Relaxed surfaces of CaSi2O5 (P-1)

Miller indices refer to the conventional cell with roughly a = 6.5 Å, b = 7.2 Å, c = 7.5 Å, alpha = 69.6°, beta = 81.4°, gamma = 84.8°. A slab's termination, or an adsorbate's site, needn't be the most stable one. Unless it was free, the lattice is the bulk crystal's, which may come from another functional.

A (001) slab (8 Ca, 40 O and 16 Si atoms), relaxed in r2SCAN with the first 33 atoms held:
64
Lattice="6.52 0 0 0.6579 7.2135 0 0 0 30.647" pbc="T T F"
Si 1.101 2.553 11.813
O 5.917 1.867 11.916
Si 5.061 0.557 12.305
O 0.516 4.125 12.278
O 6.649 6.443 12.514
O 4.533 4.858 12.677
Ca 2.42 6.914 13.312
Si 6.075 4.946 13.372
O 1.43 2.071 13.511
O 4.089 0.733 13.606
Ca 3.499 3.072 14.061
O 5.897 3.498 14.384
O 2.111 4.976 14.53
Si 0.413 2.3 14.773
O 5.779 5.864 14.755
O 6.238 0.846 15.052
Si 4.582 0.222 15.324
O 3.584 6.811 15.595
O 4.043 1.794 15.892
Si 2.889 5.357 15.874
O 1.191 2.682 16.117
O 3.925 4.159 16.263
Ca 6.323 4.586 16.586
O 5.733 6.925 17.041
O 1.872 5.587 17.137
Ca 0.882 0.743 17.335
Si 3.747 2.712 17.275
O 5.288 2.799 17.97
O 3.173 1.214 18.133
Si 4.76 7.101 18.342
O 2.785 3.532 18.369
O 3.905 5.79 18.731
Si 2.201 5.105 18.834
O 2.469 3.097 7.999
O 6.505 1.73 8.06
Ca 4.496 2.445 8.621
Si 1.376 2.171 8.675
O 2.38 0.752 9.021
O 0.97 2.925 10.139
O 4.818 4.235 10.056
Ca 6.911 5.115 10.279
Si 2.621 0.118 10.468
O 2.81 5.762 10.816
O 4.189 0.201 10.918
Si 3.788 4.426 11.252
O 1.693 0.928 11.473
O 2.848 3.211 11.746
O 0.483 4.523 18.866
Si 6.268 3.13 19.216
O 0.759 1.925 19.372
O 1.619 6.656 19.468
O 4.93 0.224 19.734
Ca 2.78 2.259 20.236
O 2.505 4.56 20.534
Si 6.968 7.061 20.518
O 5.344 3.163 20.584
O 6.733 5.69 21.458
O 6.436 0.946 21.717
Si 1.553 4.782 21.875
Si 6.063 2.507 21.991
O 1.013 3.241 22.111
Ca 4.477 4.959 22.222
O 4.998 2.959 23.043
O 2.489 5.389 22.969

A (121) slab (16 Ca, 80 O and 32 Si atoms), relaxed in r2SCAN:
128
Lattice="9.2286 0 0 -0.0379 10.9308 0 0 0 29.1328" pbc="T T F"
O 3.543 1.751 7.267
O 0.706 3.503 7.73
O 0.792 8.973 7.768
Ca 2.111 0.079 7.881
Si 4.416 2.295 8.44
Ca 1.702 5.402 8.398
O 6.014 2.027 8.494
O 4.127 3.867 8.973
O 3.571 9.832 9.137
Si 0.333 3.001 9.176
O 3.582 6.408 9.246
O 7.8 8.122 9.216
Si 0.206 8.6 9.167
O 0.979 1.495 9.609
O 7.976 2.869 9.58
O 6.112 5.667 9.587
O 3.865 1.454 9.803
Si 6.888 1.559 9.847
Si 4.493 5.244 9.817
O 6.018 0.009 9.909
Si 7.056 6.929 10.046
O 0.95 7.325 9.956
Si 4.355 10.857 10.06
O 0.99 4.129 10.185
O 0.6 9.832 10.199
Ca 3.109 8.16 10.65
O 8.114 0.7 10.666
O 8.252 6.161 10.806
Si 0.518 0.393 10.918
Ca 2.652 2.872 11.12
O 6.084 7.714 11.118
O 6.105 2.286 11.174
O 4.155 4.89 11.394
Ca 7.59 4.115 11.477
Si 0.509 6.593 11.54
O 4.139 10.396 11.62
O 1.972 0.724 11.709
Ca 6.956 9.913 11.735
O 2.109 6.36 11.821
O 0.053 7.971 12.406
O 9.191 2.849 12.541
O 9.089 10.588 12.555
Si 5.623 1.968 12.691
Si 5.769 7.263 12.704
O 0.019 5.468 12.823
O 4.161 7.148 12.773
Si 3.131 0.105 12.898
O 4.021 1.788 12.868
Si 3.252 5.614 12.879
O 2.265 4.131 13.045
O 2.231 9.432 12.995
O 6.464 5.837 13.064
Si 0.619 9.304 13.212
O 6.393 0.657 13.294
Si 0.651 4.058 13.329
O 6.308 3.239 13.463
O 6.422 8.468 13.514
O 4.369 4.878 13.977
O 4.28 10.457 14.083
O 2.09 0.751 14.215
Ca 8.598 1.395 14.177
Si 5.988 4.657 14.325
O 2.346 6.347 14.384
Ca 8.219 7.009 14.415
Ca 3.54 8.388 14.718
O 0.184 9.05 14.749
Si 5.771 10.74 14.808
O 0.478 3.715 14.918
Ca 3.199 3.071 14.956
O 7.479 4.94 15.05
O 7.39 10.519 15.156
O 5.337 6.929 15.619
O 5.489 1.227 15.67
Si 1.917 0.408 15.804
O 5.404 3.809 15.839
Si 1.912 6.093 15.921
O 0.304 0.335 16.088
O 0.299 5.964 16.138
O 5.295 9.56 16.069
Si 8.666 4.361 16.235
O 7.776 2.678 16.264
Si 8.507 9.783 16.254
O 2.512 9.929 16.31
Si 6.174 2.498 16.442
Si 5.99 8.134 16.429
O 7.598 8.249 16.36
O 2.606 1.617 16.592
O 2.67 4.809 16.578
O 2.478 7.425 16.727
O 0.422 9.037 17.312
O 0.596 3.742 17.424
Ca 4.803 5.484 17.398
O 7.62 5.001 17.512
Si 2.021 8.803 17.593
Ca 4.208 0.351 17.656
O 7.604 10.506 17.738
Ca 9.145 1.594 18.013
O 5.692 2.18 17.958
O 5.675 7.682 18.015
Si 2.05 4.072 18.215
O 3.507 9.236 18.327
O 3.683 3.766 18.466
Ca 8.651 7.237 18.483
O 1.579 0.337 18.948
O 1.93 5.565 18.934
Si 7.405 4.54 19.073
Si 4.703 8.467 19.087
O 5.78 4.457 19.224
O 1.581 8.071 19.177
Si 4.909 2.907 19.286
O 7.932 3.012 19.33
Si 7.266 10.152 19.316
O 1.589 2.971 19.523
O 5.647 9.73 19.546
O 3.821 1.597 19.553
O 3.959 7.275 19.917
O 8.178 8.988 19.887
Si 2.236 1.465 19.957
O 8.188 5.565 19.996
Si 2.325 6.797 19.966
O 7.67 0.599 20.16
O 5.783 2.439 20.639
Si 7.381 2.171 20.692
Ca 0.829 9.995 20.734
Ca 0.457 4.387 21.251
O 1.863 0.963 21.403
O 1.738 6.424 21.365
O 8.254 2.715 21.866

A (201) slab (16 Ca, 80 O and 32 Si atoms), relaxed in r2SCAN with the first 59 atoms held:
128
Lattice="7.2434 0 0 -2.5517 14.8265 0 0 0 29.3177" pbc="T T F"
Ca 6.014 3.16 11.771
Si 5.477 6.323 11.959
O -0.879 7.755 12.046
O -0.223 5.371 12.096
Si 0.261 11.514 12.131
O 3.684 2.796 12.225
O 4.02 7.297 12.241
O 4.747 4.956 12.585
O 0.174 9.965 12.645
Si 3.548 1.268 12.798
O 3.268 10.867 12.88
O 1.41 7.743 13.005
Ca -1.224 14.116 12.987
Si 3.234 4.283 13.122
O 5.059 0.824 13.238
Ca 5.141 9.277 13.256
Si 2.921 7.298 13.446
O 0.649 12.527 13.364
O 3.743 13.428 13.598
O 1.721 3.611 13.659
O 2.449 1.27 14.002
O 2.785 5.771 14.019
O 6.691 3.195 14.148
Si 3.656 11.879 14.112
O 0.104 0.811 14.198
Si 0.991 2.243 14.284
Ca 0.454 5.407 14.472
O 4.071 3.661 14.636
O 3.371 8.333 14.579
Si 5.831 0.055 14.659
O 5.739 6.603 14.739
O 5.039 11.276 14.681
Ca 1.413 9.53 14.845
Si 0.875 12.693 15.034
O 1.763 14.125 15.12
Si 5.454 3.057 15.206
O 2.419 11.741 15.17
O -0.918 9.166 15.299
O -0.582 13.667 15.315
O 5.367 1.509 15.719
O 0.146 11.326 15.659
Si -1.054 7.638 15.872
O 1.218 2.41 15.954
Ca 3.969 5.66 16.061
O 4.052 14.113 16.079
Si -1.367 10.653 16.196
Ca 3.091 0.82 16.331
O 0.457 7.193 16.313
O 5.842 4.07 16.438
Si -1.681 13.668 16.52
O 1.693 4.971 16.673
O 4.363 9.981 16.733
O 5.091 7.639 17.077
O -1.817 12.141 17.093
Si 1.606 3.423 17.187
O 2.09 9.565 17.222
O 2.746 7.181 17.272
Si 3.633 8.613 17.358
Ca 3.096 11.777 17.547
O 4.469 5.702 8.088
O 2.104 3.191 8.336
O -0.476 4.418 8.352
Ca -0.613 7.033 8.571
O 4.974 8.541 8.692
O 0.085 1.694 8.921
Si 0.637 3.244 8.877
Si 5.239 4.708 9.043
O -1.502 11.148 9.104
O -2.021 13.824 9.357
Ca 3.429 1.747 9.523
O 5.266 0.182 9.558
Ca 3.382 7.103 9.701
Si 5.553 9.618 9.702
Si 6.852 0.39 9.775
O 4.868 3.369 9.784
Si -2.017 12.365 10.036
O 1.109 6.504 10.062
O -0.196 9.094 10.162
O 5.398 5.995 10.29
O 0.638 3.721 10.473
O 3.707 12.048 10.54
O 4.505 9.793 10.965
Si 1.042 5.216 11.063
O 2.125 9.171 11.05
O 1.51 11.601 11.126
Si 2.981 10.634 11.228
O 7.128 0.48 11.36
O -1.066 12.226 11.457
Ca 2.488 13.892 11.501
O 3.068 0.271 11.634
Si 0.588 8.584 11.636
O 2.48 5.037 11.713
O -0.514 9.952 17.634
O -1.254 14.804 17.558
O 2.957 2.757 17.835
Si 1.25 6.449 17.763
Ca 6.51 0.909 17.866
O 1.965 14.435 17.978
Si 6.152 4.221 18.086
O 0.351 3.255 18.195
O -0.26 5.674 18.29
Si 0.835 9.456 18.301
O 4.651 5.127 18.407
O 5.385 2.815 18.782
O 0.784 7.876 18.82
O 3.842 8.803 19.001
O 2.092 5.743 19.176
Si 3.836 2.573 19.258
Ca 5.777 7.441 19.401
Si 1.391 14.358 19.494
Si 3.583 5.269 19.646
O 1.284 10.328 19.612
O 3.76 11.488 19.744
O 3.662 1.134 19.903
O 0.185 13.428 19.854
Si 4.274 9.947 20.111
O 3.406 3.759 20.261
O -1.451 9.788 20.419
O 2.747 13.896 20.375
O 4.126 6.36 20.676
Ca 2.13 7.42 20.917
Ca -0.772 11.974 21.064
Si 3.257 12.524 21.063
Si 1.713 10.146 21.225
O 3.239 9.491 21.295
O 1.902 11.709 21.672
O 0.848 9.036 21.905
O 4.533 12.584 21.956

A (1-10) slab (12 Ca, 60 O and 24 Si atoms), relaxed in r2SCAN:
96
Lattice="7.5504 0 0 -3.485 9.561 0 0 0 30.433" pbc="T T F"
O 5.443 4.781 7.512
Ca -0.406 6.159 8.698
Si 4.571 4.676 8.812
O 2.734 1.575 8.993
Ca 4.818 1.057 9.071
O 3.029 4.425 9.183
O 4.929 6.192 9.478
O 0.461 4.224 9.683
O 0.197 8.294 9.748
O 5.374 3.506 9.775
O 2.784 8.883 9.789
O -0.478 1.604 9.917
O 1.775 6.352 9.959
Si -0.638 3.188 10.282
Si 1.601 7.886 10.406
Si 2.581 1.684 10.549
Si 1.987 4.735 10.556
Si 7.41 0.086 10.795
Si 4.698 6.443 11.061
O 1.406 0.672 11.198
O 3.956 1.216 11.305
O 2.257 3.148 11.258
O 4.523 8.034 11.326
O 3.569 5.419 11.612
O -1.355 6.112 11.636
O -0.73 3.458 11.898
O 1.061 5.156 12.039
O 1.613 8.135 12.043
Ca -0.766 8.478 12.14
O 6.629 0.507 12.16
Ca 4.471 3.163 12.505
Si -0.486 5.129 12.695
Si 2.004 9.471 13.216
Ca 0.563 1.923 13.283
Ca 2.386 6.221 13.557
O -0.039 6.503 13.72
O -1.639 4.579 13.776
O 0.48 9.327 13.85
O 5.699 1.529 13.992
O 2.939 8.537 14.249
O -1.992 9.244 14.219
O 3.561 4.351 14.405
O 2.802 1.865 14.517
O 4.634 6.656 14.493
O 0.972 3.694 14.614
Si 4.442 8.216 14.839
Si 2.46 3.36 15.1
Si 2.983 0.232 15.217
Si 5.016 5.012 15.217
Si 0.021 6.665 15.333
Si 5.59 1.809 15.594
O 1.51 6.331 15.819
O 5.398 3.369 15.94
O -0.321 8.16 15.916
O -1.08 5.674 16.028
O 4.474 0.781 16.214
O -0.458 1.487 16.185
O 4.332 8.496 16.441
O 2.001 0.697 16.584
O 2.52 3.522 16.713
O 4.12 5.446 16.657
Ca 0.096 3.803 16.877
Si 0.478 0.554 17.217
Ca 1.918 8.101 17.15
Si 2.967 4.896 17.738
Ca -1.99 6.862 17.928
Ca 3.247 1.546 18.293
O 3.403 9.518 18.273
O 0.868 1.889 18.39
O 1.421 4.869 18.395
O 3.212 6.566 18.535
O 3.836 3.913 18.797
O -1.087 4.606 18.821
O 5.509 1.991 19.107
O -1.475 8.809 19.128
O 0.224 6.877 19.175
O 1.075 9.353 19.235
Si 5.334 3.582 19.372
Si 6.106 0.378 19.638
Si 0.494 5.29 19.877
Si -0.1 8.341 19.884
Si 0.88 2.138 20.027
Si 3.119 6.837 20.151
O 0.706 3.673 20.474
O 2.959 8.421 20.516
O -0.303 1.142 20.644
O 2.284 1.731 20.686
O 4.658 6.519 20.658
O 2.02 5.8 20.75
O 5.103 3.833 20.955
O -0.548 5.6 21.25
O -0.253 8.45 21.44
Ca -2.337 8.968 21.363
Si 5.461 5.349 21.621
Ca 2.887 3.866 21.735
O 4.589 5.244 22.921

A (210) slab (16 Ca, 80 O and 32 Si atoms), relaxed in r2SCAN with the first 63 atoms held:
128
Lattice="7.5504 0 0 3.4316 14.7735 0 0 0 29.1835" pbc="T T F"
O 7.623 4.059 11.768
Si 6.557 7.785 11.778
O 6.207 13.702 11.841
O 7.038 1.568 11.934
O 9.15 13.031 11.931
O 8.049 8.206 12.318
Ca 3.857 14.171 12.357
O 4.443 1.525 12.633
Si 6.468 4.876 12.659
O 9.375 10.384 12.664
Ca 4.301 10.163 12.831
O 6.532 11.191 12.794
O 5.429 7.985 12.943
O 4.914 5.444 12.989
Si 5.935 1.843 13.113
Si 3.933 6.896 13.112
Si 9.482 11.949 13.111
O 2.953 8.347 13.235
O 2.438 5.806 13.281
O 1.335 2.6 13.43
Ca 3.566 3.628 13.392
O 6.042 3.407 13.559
Si 8.949 8.915 13.565
O 3.424 12.266 13.591
O 7.368 5.585 13.906
Ca 7.442 14.394 13.867
O 6.268 0.76 14.293
O 8.38 12.223 14.289
O 1.66 0.089 14.383
Si 8.86 6.006 14.446
O 7.795 9.733 14.455
Si 6.917 11.229 14.592
Si 1.541 1.679 14.738
O 6.038 12.726 14.728
O 8.742 7.596 14.801
O 4.134 6.925 14.891
O 5.454 10.235 14.894
O 3.033 2.1 15.278
Ca 6.391 8.065 15.317
O 4.36 4.278 15.624
O 2.859 10.192 15.593
Si 4.884 13.544 15.619
Ca 6.836 4.057 15.791
O 1.517 5.085 15.754
O 7.964 1.879 15.903
O 3.33 14.112 15.949
Si 6.468 0.79 16.072
Si 4.467 5.843 16.071
Si 4.351 10.51 16.072
O 5.487 2.241 16.195
O 8.404 14.474 16.241
O 7.301 11.268 16.39
Ca 9.532 12.296 16.352
Si 3.933 2.809 16.525
O 4.458 12.075 16.519
O 5.959 6.16 16.551
Ca 2.426 8.288 16.827
O 5.784 14.253 16.866
O 3.364 6.117 17.249
O 7.626 8.756 17.343
O 4.684 9.428 17.253
O 2.779 3.627 17.415
Si 7.276 14.674 17.406
O 7.293 0.222 7.865
O 4.04 12.229 8.452
O 4.305 7.372 8.689
Si 3.843 13.887 8.756
O 3.026 4.535 9.221
O 5.339 14.21 9.316
Ca 5.871 1.252 9.426
O 3.375 1.676 9.56
Ca 5.096 5.638 9.58
O 1.824 7.795 9.749
Si 3.69 11.251 9.705
Si 3.425 7.976 9.832
O 3.664 9.651 9.944
O 9.632 11.561 9.869
O 7.878 14.346 10.025
Si 3.478 3.248 10.053
O 10.315 13.896 10.063
Si 2.861 0.243 10.343
Ca 8.294 9.648 10.316
Si 8.811 12.973 10.33
O 5.061 3.416 10.38
O 7.382 11.912 10.362
O 6.309 8.709 10.532
Ca 1.653 5.758 10.761
O 4.699 11.71 10.971
O 1.675 1.082 11.278
O 2.396 3.414 11.348
O 3.75 6.981 11.252
O 6.685 6.164 11.427
Si 6.24 12.116 11.488
Si 0.975 2.553 11.817
Si 1.87 5.148 17.355
Si 7.523 10.353 17.73
O 3.743 1.485 17.841
O 8.032 4.235 17.839
O 8.683 6.588 17.845
O 6.666 0.865 17.869
Ca 1.247 2.026 18.414
O 9.034 10.671 18.361
O 10.464 12.968 18.518
O 5.355 4.15 18.64
O 7.616 13.591 18.568
Si 7.472 7.447 18.767
O 6.322 10.588 18.81
Si 4.916 9.492 18.88
Si 10.511 14.468 18.998
Si 6.905 4.417 19.068
O 5.914 8.132 19.141
O 3.477 8.454 19.068
Ca 5.342 12.804 19.343
O 0.964 0.136 19.534
O 6.926 5.983 19.512
Ca 4.534 6.345 19.54
O 4.019 10.84 19.477
Ca 5.349 2.106 19.604
Si 9.909 10.981 19.78
O 8.44 8.105 19.858
O 7.31 3.161 19.981
Si 8.172 13.467 20.195
O 9.287 14.719 20.155
Si 2.419 8.254 20.388
O 9.078 12.155 20.522
O 2.303 9.794 20.92
O 6.826 13.549 20.963
O 3.048 6.987 21.078

A (010) slab (8 Ca, 40 O and 16 Si atoms), relaxed in r2SCAN with the first 33 atoms held:
64
Lattice="6.52 0 0 -1.1006 7.4697 0 0 0 30.6096" pbc="T T F"
Si 1.103 7.287 11.894
O 6.168 0.916 12.261
O 0.141 5.978 12.291
Si 5.39 2.31 12.362
O -0.114 3.574 12.578
O 4.374 5.142 12.931
Ca 1.956 2.715 13.33
O 2.382 0.274 13.6
O 4.354 2.265 13.621
Si -0.443 5.005 13.61
Ca 3.679 7.295 13.89
O 1.261 4.867 14.289
O -0.772 6.435 14.643
Si 1.346 0.23 14.858
O 5.493 4.031 14.93
O 0.568 1.624 14.959
Si 4.532 2.722 15.327
O 2.99 3.405 15.482
O 4.236 1.108 15.717
Si 2.117 4.784 15.654
O 3.089 6.068 15.933
O 0.94 7.466 16.32
Ca 5.416 5.438 16.802
Si 3.697 0.037 17
O 5.106 3.017 17.027
O 1.187 4.528 16.972
Ca 0.877 2.106 17.197
O 5.352 0.079 17.679
O 3.204 1.477 18.067
Si 4.176 2.76 18.346
O 2.057 6.436 18.283
O 3.303 4.14 18.518
Si 1.761 4.822 18.673
O 1.609 0.07 7.722
O 4.629 5.141 7.801
Ca 5.082 7.182 8.61
O 2.125 5.548 8.701
Si 3.539 4.707 8.839
Si 1.499 7.066 8.832
O 3.045 3.149 9.054
O 3.842 0.664 9.211
Si 3.459 2.003 10.139
O 4.275 5.312 10.247
O 0.58 6.898 10.199
Ca 0.289 4.575 10.527
O 4.782 2.617 10.855
O 2.467 1.444 11.326
O 2.32 4.123 11.494
Si 3.405 5.267 11.662
O 2.669 6.723 11.802
O 0.776 3.456 18.96
O -0.739 5.97 19.082
Si 4.799 7.221 19.229
O 0.46 1.059 19.618
O 4.969 2.681 19.776
Si 0.046 2.586 20.097
O 1.809 5.14 20.314
Ca 1.418 7.338 20.261
O 3.749 7.196 20.429
O 0.502 3.101 21.531
Ca 4.365 5.277 21.578
Si 1.221 4.641 21.822
O 0.028 5.672 22.076
O 2.558 4.557 22.652

A (-111) slab (12 Ca, 60 O and 24 Si atoms), relaxed in r2SCAN with the first 34 atoms held:
96
Lattice="8.4381 0 0 3.6079 9.5153 0 0 0 27.3346" pbc="T T F"
O 5.476 4.472 11.6
O 8.482 8.53 11.622
O 0.513 0.557 11.91
Ca 2.856 0.58 11.866
Si 5.873 0.263 11.969
O 9.735 6.348 12.246
O 4.924 1.498 12.331
Si 7.998 6.991 12.398
O 7.464 2.969 12.466
O 6.261 7.634 12.551
Si 6.515 4.205 12.828
O 3.437 3.91 12.887
Ca 9.532 3.887 12.931
O 7.514 5.452 13.175
O 10.52 9.511 13.197
Si 8.544 0.608 13.53
O 1.617 1.603 13.717
O 4.325 6.13 13.763
Si 5.327 7.389 13.869
O 8.422 7.615 13.984
O 4.325 8.662 14.131
O 5.645 3.941 14.19
Ca 10.679 7.318 14.294
Si 3.95 4.467 14.454
Ca 5.659 1.616 14.615
O 2.255 4.993 14.719
O 3.575 0.272 14.778
O 7.916 1.319 14.925
Si 2.573 1.546 15.04
O 3.575 2.805 15.146
O 6.283 7.331 15.192
Si 7.794 8.326 15.379
O 8.824 3.482 15.734
O 9.426 8.939 15.712
O 4.5 2.825 7.417
O 2.297 0.768 7.474
Ca 10.502 5.561 7.949
O 8.322 5.987 7.929
O 4.242 5.477 8.119
Si 3.377 1.822 8.173
O 6.107 7.734 8.226
Si 4.897 4.089 8.417
Si 5.27 9.066 8.414
O 2.209 3.041 8.486
O 3.63 8.988 8.648
O 6.503 4.326 8.826
Ca 8.249 8.243 9.023
O 4.156 0.919 9.227
Si 7.782 5.332 9.253
O 10.004 6.983 9.565
O 8.63 1.744 9.766
Si 1.277 2.906 9.811
O 4.41 3.396 9.843
O 8.854 4.281 9.935
Ca 5.192 6.757 10.148
O 5.408 9.273 10.086
Si 0.038 0.012 10.366
Ca 6.53 2.551 10.358
O 7.449 6.343 10.545
O 6.757 0.365 10.588
O 3.211 5.405 10.753
Si 10.716 6.73 10.941
O 2.312 2.912 11.079
O 3.409 7.883 11.121
Si 3.805 3.979 11.296
Ca 6.853 4.969 15.744
O 4.53 4.987 16.035
Si 9.881 4.621 16.216
O 1.688 1.281 16.346
Si 8.415 1.833 16.504
O 2.883 7.358 16.537
O 6.623 2.446 16.773
Si 10.526 8.685 16.934
O 8.83 5.727 16.957
O 7.474 8.225 16.974
O 8.002 0.321 17.223
O 2.489 4.382 17.427
Ca 5.148 7.837 17.534
Si 4.134 4.813 17.612
O 6.33 5.578 17.764
O 8.907 2.523 17.969
Si 5.8 2.265 18.194
O 4.835 0.953 18.293
O 4.629 3.411 18.284
O 9.734 8.445 18.345
Si 7.755 5.77 18.383
Si 8 8.749 18.474
O 4.024 6.045 18.627
Ca 2.55 1.792 18.835
Ca 10.382 6.353 19.036
O 6.517 9.119 19.058
O 8.055 7.116 19.2
Si 8.379 2.967 19.439
O 8.384 4.646 19.362
O 6.806 2.468 19.46
O 1.056 2.483 20.421

A (101) slab (12 Ca, 60 O and 24 Si atoms), relaxed in r2SCAN:
96
Lattice="7.2434 0 0 2.0497 8.9981 0 0 0 30.6574" pbc="T T F"
O 2.027 1.931 7.46
O 4.513 7.727 8.13
Ca 0.878 0.21 8.236
Si 2.787 2.455 8.722
O 7.832 8.661 8.734
O 3.053 4.07 8.817
Ca 5.347 4.441 8.807
O 4.382 1.998 8.947
O 1.814 6.294 9.203
Si 7.839 7.255 9.54
O 6.437 6.443 9.579
Si 4.879 7.397 9.631
Si 5.116 0.833 9.867
O 6.743 1.553 9.863
O 1.911 1.941 10.049
O 4.201 5.854 10.001
Si 2.657 5.064 10.166
O 5.852 8.761 10.248
O 1.105 4.231 10.436
O 3.521 8.166 10.539
Si 7.714 2.702 10.63
O 6.128 3.686 10.892
O 8.126 7.859 11.118
O 3.496 3.835 11.42
O 4.866 1.49 11.58
Si 2.457 7.591 11.616
O 2.336 5.972 11.693
Si 4.879 3.12 11.768
Ca 2.573 0.653 11.984
Ca 7.131 5.536 11.987
O 0.644 2.252 12.247
O 5.158 6.559 12.603
O 2.699 8.324 13.003
O 5.242 3.556 13.309
Ca 3.414 5.163 13.51
Ca 5.992 0.303 13.681
Si 1.02 2.741 13.772
O 1.09 4.375 13.831
Si 5.597 7.165 14.005
O 5.732 8.799 13.96
O 2.409 1.996 14.112
O 7.113 6.604 14.279
O 7.026 2.239 14.718
Si 5.485 3.179 14.937
O 4.755 1.679 15.076
O 4.492 6.759 15.131
O 2.16 6.24 15.157
Si 3.234 0.874 15.329
Si 7.881 5.373 15.329
O 4.026 3.988 15.527
O 6.359 4.507 15.501
O 1.713 0.07 15.581
Si 3.033 7.568 15.72
O 8.735 8.508 15.939
O 1.405 4.143 16.379
O 6.109 8.751 16.545
O 2.786 1.947 16.697
Si 2.921 3.582 16.652
O 7.428 6.372 16.826
Si 7.498 8.006 16.886
Ca 0.476 1.445 16.977
Ca 5.104 5.583 17.147
O 3.276 7.19 17.349
O 5.819 2.422 17.654
O 3.36 4.188 18.055
O 7.874 8.494 18.411
Ca 3.895 1.095 18.673
Ca 1.387 5.211 18.67
Si 3.639 7.626 18.889
Si 6.061 3.156 19.042
O 6.182 4.775 18.964
O 1.603 0.259 19.078
O 5.022 6.912 19.237
O 7.636 2.888 19.539
O 2.39 7.06 19.766
Si 8.048 8.045 20.027
O 4.997 2.581 20.118
O 7.413 6.516 20.221
O 2.666 1.986 20.41
Si 5.861 5.683 20.491
O 6.607 8.806 20.609
O 4.317 4.893 20.657
O 6.968 0.196 20.794
Si 1.353 0.916 20.79
Si 3.639 3.35 21.027
Si 7.922 3.492 21.117
O 2.081 4.304 21.079
O 6.704 4.453 21.454
O 4.136 8.748 21.71
O 5.465 6.677 21.84
O 0.686 2.086 21.924
Ca 3.171 6.306 21.851
Si 5.731 8.292 21.936
Ca 5.591 1.539 22.421
O 4.005 3.02 22.528
O 6.491 8.816 23.197

A (101) slab (16 Ca, 80 O and 32 Si atoms), relaxed in r2SCAN:
128
Lattice="7.2434 0 0 2.0497 8.9981 0 0 0 35.7231" pbc="T T F"
O 2.024 1.93 7.464
O 4.512 7.724 8.131
Ca 0.876 0.207 8.238
Si 2.784 2.454 8.725
O 7.83 8.66 8.738
O 3.05 4.069 8.821
Ca 5.345 4.438 8.811
O 4.378 1.997 8.95
O 1.813 6.293 9.208
Si 7.838 7.253 9.545
O 6.435 6.442 9.582
Si 4.878 7.395 9.632
Si 5.113 0.832 9.87
O 6.74 1.554 9.864
O 4.2 5.852 10.004
O 1.907 1.94 10.052
Si 2.655 5.063 10.171
O 5.851 8.759 10.251
O 1.103 4.23 10.44
O 3.519 8.163 10.539
Si 7.71 2.702 10.633
O 6.125 3.687 10.897
O 8.125 7.858 11.123
O 3.494 3.833 11.424
O 4.864 1.489 11.584
Si 2.457 7.59 11.617
O 2.335 5.971 11.698
Si 4.877 3.12 11.774
Ca 2.57 0.65 11.985
Ca 7.131 5.535 11.994
O 0.637 2.253 12.249
O 5.157 6.551 12.614
O 2.703 8.327 13.001
O 5.237 3.56 13.315
Ca 3.417 5.161 13.514
Ca 5.992 0.3 13.678
Si 1.017 2.738 13.772
O 1.098 4.37 13.841
Si 5.599 7.16 14.014
O 5.729 8.795 13.957
O 2.404 1.987 14.104
O 7.119 6.605 14.281
O 7.025 2.239 14.721
Si 5.485 3.18 14.944
O 4.749 1.684 15.065
O 2.167 6.238 15.15
O 4.508 6.75 15.152
Si 3.226 0.878 15.317
Si 7.891 5.377 15.334
O 6.37 4.506 15.497
O 1.718 0.062 15.595
O 4.033 4.001 15.552
Si 3.042 7.558 15.728
O 8.742 8.498 15.918
O 1.415 4.168 16.406
O 6.119 8.762 16.532
O 2.78 1.963 16.677
Si 2.922 3.593 16.673
O 7.426 6.373 16.829
Si 7.504 8.006 16.865
Ca 0.454 1.463 16.981
Ca 5.145 5.523 17.166
O 3.264 7.145 17.356
O 5.742 2.511 17.627
O 3.368 4.174 18.096
O 7.896 8.538 18.367
Ca 3.966 1.162 18.557
Ca 1.413 5.222 18.742
O 1.684 0.312 18.894
Si 3.656 7.677 18.859
Si 6.188 3.092 19.05
O 6.33 4.722 19.047
O 5.041 6.921 19.191
O 7.695 2.517 19.318
O 2.419 7.185 19.806
Si 8.118 8.125 19.995
O 7.392 6.623 20.128
O 2.74 2.179 20.226
O 5.077 2.684 20.171
Si 1.219 1.308 20.389
Si 5.884 5.807 20.406
O 6.943 0.447 20.573
O 6.652 8.933 20.571
O 4.361 5.001 20.658
Si 3.625 3.505 20.779
O 2.085 4.446 21.002
O 1.991 0.08 21.443
O 6.706 4.698 21.619
Si 5.561 8.523 21.709
O 5.431 6.888 21.766
O 0.769 2.315 21.882
Si 8.094 3.947 21.951
Ca 3.118 6.385 22.045
Ca 5.694 1.524 22.209
O 3.873 3.125 22.408
O 8.457 7.356 22.722
O 3.954 0.134 23.109
O 1.23 4.432 23.474
Ca 1.979 1.15 23.73
Ca 6.54 6.035 23.739
Si 4.234 3.565 23.949
O 6.775 0.714 24.025
O 4.247 5.196 24.14
Si 8.703 8.094 24.106
O 5.617 2.852 24.299
O 3.035 7.826 24.6
O 2.985 2.998 24.826
Si 1.4 3.983 25.09
O 7.641 7.52 25.185
O 0.764 2.455 25.283
O 5.309 6.924 25.473
Si 6.455 1.623 25.552
O 4.91 0.833 25.719
O 7.203 4.745 25.671
O 2.371 5.131 25.859
Si 3.997 5.853 25.853
O 2.675 0.243 26.141
Si 6.282 8.288 26.091
Si 3.323 8.43 26.178
O 7.298 0.392 26.515
O 4.732 4.688 26.773
Ca 3.766 2.247 26.912
O 6.06 2.616 26.902
Si 6.327 4.232 26.998
O 3.33 7.023 26.985
Ca 8.235 6.478 27.485
O 6.648 7.959 27.592
O 7.087 4.755 28.259
